Relaxed structures: P42/mnm CrO2(110) on R-3m Ti8C5(01-12)

2 cells of CrO2(110) on 1 of Ti8C5(01-12), with [001] along [01-1-1]; the film is strained by +4.2% and −1.8% in the plane and −1.3% along its normal. The learned potential PET-MAD placed the film on the substrate, for up to three pairs of terminations. DFT then relaxed up to 6 Å on each side of the interface, with the rest of the substrate held and the rest of the film rigid, and the same atoms of each slab alone.

The interface (15 C, 16 Cr, 32 O and 24 Ti atoms), relaxed in r2SCAN+rVV10:
87
Lattice="6.0741 0 0 0 6.117 0 0 0 38.4" pbc="T T F"
C 1.436 1.53 7.536
C 1.437 4.582 7.537
Ti 0.032 3.06 7.7
Ti 2.874 3.056 7.744
Ti 0.007 6.116 7.744
Ti 2.856 6.114 7.68
Ti 1.482 1.488 9.771
Ti 4.443 1.484 9.803
C 2.949 3.057 9.762
Ti 1.482 4.628 9.771
Ti 4.444 4.632 9.803
C 2.962 6.116 9.75
C 6.019 6.115 9.761
Ti 3.049 6.116 11.85
C 4.498 1.528 11.901
Ti 3.066 3.058 11.903
Ti 5.944 3.057 11.941
C 4.499 4.586 11.9
Ti 5.929 6.116 11.895
C 2.987 3.08 14.035
C 6.044 3.067 14.037
Ti 4.571 4.544 13.993
C 6.07 6.107 14.018
Ti 1.446 1.576 14.085
Ti 4.568 1.58 14.075
Ti 1.445 4.542 14.13
Ti 2.973 0.053 16.245
Ti 6.073 0.05 16.155
C 1.494 1.528 16.2
C 4.515 1.53 16.244
Ti 0.015 2.998 16.212
Ti 2.97 3.003 16.168
C 1.5 4.579 16.198
Ti 1.476 4.643 18.241
Ti 1.474 1.425 18.29
Ti 4.534 1.452 18.34
C 3.041 6.079 18.335
C 6.006 6.078 18.345
O 6.063 3.048 18.399
O 2.978 3.052 18.4
Ti 4.524 4.636 18.547
O 1.49 1.237 20.322
O 1.49 4.867 20.317
O 4.525 1.386 20.433
O 4.527 4.684 20.455
Cr 3.016 0.003 20.579
Cr 6.037 0.002 20.586
Cr 1.494 3.061 20.723
Cr 4.529 2.984 21.667
O 0.227 3.049 21.918
O 2.758 3.049 21.921
O 2.964 6.104 22.448
O 0.017 6.104 22.453
O 4.529 1.902 23.406
O 4.529 4.189 23.427
Cr 1.492 6.114 23.748
Cr 4.529 6.099 23.677
Cr 0.062 3.057 23.849
Cr 2.922 3.056 23.85
O 1.492 4.266 23.848
O 1.492 1.839 23.85
O 3.01 6.107 24.971
O 6.047 6.107 24.971
O 3.01 3.048 25.619
O 6.047 3.048 25.619
O 1.491 1.197 26.832
O 4.528 1.197 26.832
Cr 1.491 3.048 26.832
Cr 4.528 3.048 26.832
O 1.491 4.899 26.832
O 4.528 4.899 26.832
Cr 3.01 6.107 26.832
Cr 6.047 6.107 26.832
O 3.01 3.048 28.046
O 6.047 3.048 28.046
O 3.01 6.107 28.693
O 6.047 6.107 28.693
O 1.491 1.841 29.907
O 4.528 1.841 29.907
Cr 3.01 3.048 29.907
Cr 6.047 3.048 29.907
O 1.491 4.255 29.907
O 4.528 4.255 29.907
Cr 1.491 6.107 29.907
Cr 4.528 6.107 29.907
O 3.01 6.107 31.121
O 6.047 6.107 31.121

The strained slab of P42/mnm CrO2(110) alone (16 Cr and 32 O atoms), relaxed in r2SCAN+rVV10:
48
Lattice="6.0741 0 0 0 6.117 0 0 0 25.6" pbc="T T F"
O 0.05 3.004 6.915
O 2.821 3.004 7.034
Cr 1.368 3.004 7.879
O 1.434 1.121 8.083
O 4.497 1.124 8.074
O 1.434 4.886 8.085
O 4.497 4.883 8.077
Cr 4.434 3.004 8.229
Cr 2.974 6.062 8.295
Cr 5.997 6.063 8.332
O 6.022 3.008 9.342
O 2.993 3.007 9.396
O 2.994 6.062 10.071
O 6.018 6.062 10.08
Cr 2.999 3.006 11.243
Cr 6.041 3.006 11.234
O 1.475 4.208 11.248
O 1.475 1.804 11.25
O 4.517 1.803 11.257
O 4.517 4.208 11.254
Cr 1.477 6.064 11.305
Cr 4.504 6.064 11.313
O 2.994 6.064 12.476
O 6.031 6.064 12.476
O 2.994 3.005 13.124
O 6.031 3.005 13.124
O 1.475 1.154 14.337
O 4.512 1.154 14.337
Cr 1.475 3.005 14.337
Cr 4.512 3.005 14.337
O 1.475 4.856 14.337
O 4.512 4.856 14.337
Cr 2.994 6.064 14.337
Cr 6.031 6.064 14.337
O 2.994 3.005 15.551
O 6.031 3.005 15.551
O 2.994 6.064 16.198
O 6.031 6.064 16.198
O 1.475 1.798 17.412
O 4.512 1.798 17.412
Cr 2.994 3.005 17.412
Cr 6.031 3.005 17.412
O 1.475 4.213 17.412
O 4.512 4.213 17.412
Cr 1.475 6.064 17.412
Cr 4.512 6.064 17.412
O 2.994 6.064 18.626
O 6.031 6.064 18.626

The interface (15 C, 16 Cr, 32 O and 24 Ti atoms), relaxed in r2SCAN+rVV10:
87
Lattice="6.0741 0 0 0 6.117 0 0 0 38.4" pbc="T T F"
C 2.959 3.055 7.573
C 5.959 3.057 7.638
C 5.948 6.115 7.568
Ti 1.358 1.585 7.726
Ti 4.506 1.587 7.717
Ti 1.357 4.527 7.727
Ti 4.505 4.529 7.719
Ti 6.046 0 9.803
C 1.42 1.528 9.783
Ti 2.87 3.057 9.798
Ti 6.041 3.057 9.787
C 1.419 4.585 9.783
Ti 2.865 6.116 9.813
Ti 1.478 1.484 11.877
C 2.962 3.058 11.921
Ti 1.478 4.635 11.876
C 2.959 6.116 11.929
C 5.993 6.115 11.924
Ti 4.434 1.489 11.984
Ti 4.434 4.628 11.984
C 4.511 1.543 14.066
Ti 3.062 3.067 14.069
Ti 5.952 3.073 14.141
C 4.509 4.575 14.069
Ti 3.063 6.109 14.094
Ti 5.936 6.109 14.057
C 6.039 0.002 16.197
Ti 4.503 1.526 16.17
C 2.986 3.061 16.242
C 6.029 3.057 16.187
Ti 1.482 4.589 16.221
Ti 4.5 4.593 16.213
C 2.99 6.115 16.245
Ti 1.496 1.524 16.267
Ti 0.014 3.06 18.26
Ti 0.014 6.115 18.262
C 1.482 1.527 18.358
Ti 2.902 3.09 18.372
O 1.445 4.588 18.387
Ti 2.905 6.079 18.368
O 4.532 4.586 18.464
O 5.918 0.295 20.26
O 5.917 2.759 20.259
O 2.935 0.129 20.394
O 2.935 2.926 20.392
Cr 1.415 1.527 20.54
Cr 4.406 1.527 20.579
Cr 5.898 4.585 20.679
Cr 2.889 4.589 21.618
O 1.111 4.585 21.861
O 4.655 4.586 21.892
O 1.333 1.527 22.416
O 4.454 1.528 22.428
O 2.887 3.441 23.379
O 2.886 5.731 23.377
Cr 2.886 1.528 23.646
Cr 5.934 1.527 23.717
O 5.928 3.373 23.811
Cr 1.286 4.585 23.808
Cr 4.494 4.585 23.814
O 5.928 5.799 23.811
O 1.373 1.527 24.935
O 4.41 1.527 24.935
O 1.373 4.586 25.582
O 4.41 4.586 25.582
O 2.891 0.32 26.796
O 5.928 0.32 26.796
Cr 1.373 1.527 26.796
Cr 4.41 1.527 26.796
O 2.891 2.735 26.796
O 5.928 2.735 26.796
Cr 2.891 4.586 26.796
Cr 5.928 4.586 26.796
O 1.373 4.586 28.01
O 4.41 4.586 28.01
O 1.373 1.527 28.657
O 4.41 1.527 28.657
Cr 2.891 1.527 29.871
Cr 5.928 1.527 29.871
O 2.891 3.378 29.871
O 5.928 3.378 29.871
Cr 1.373 4.586 29.871
Cr 4.41 4.586 29.871
O 2.891 5.793 29.871
O 5.928 5.793 29.871
O 1.373 1.527 31.085
O 4.41 1.527 31.085
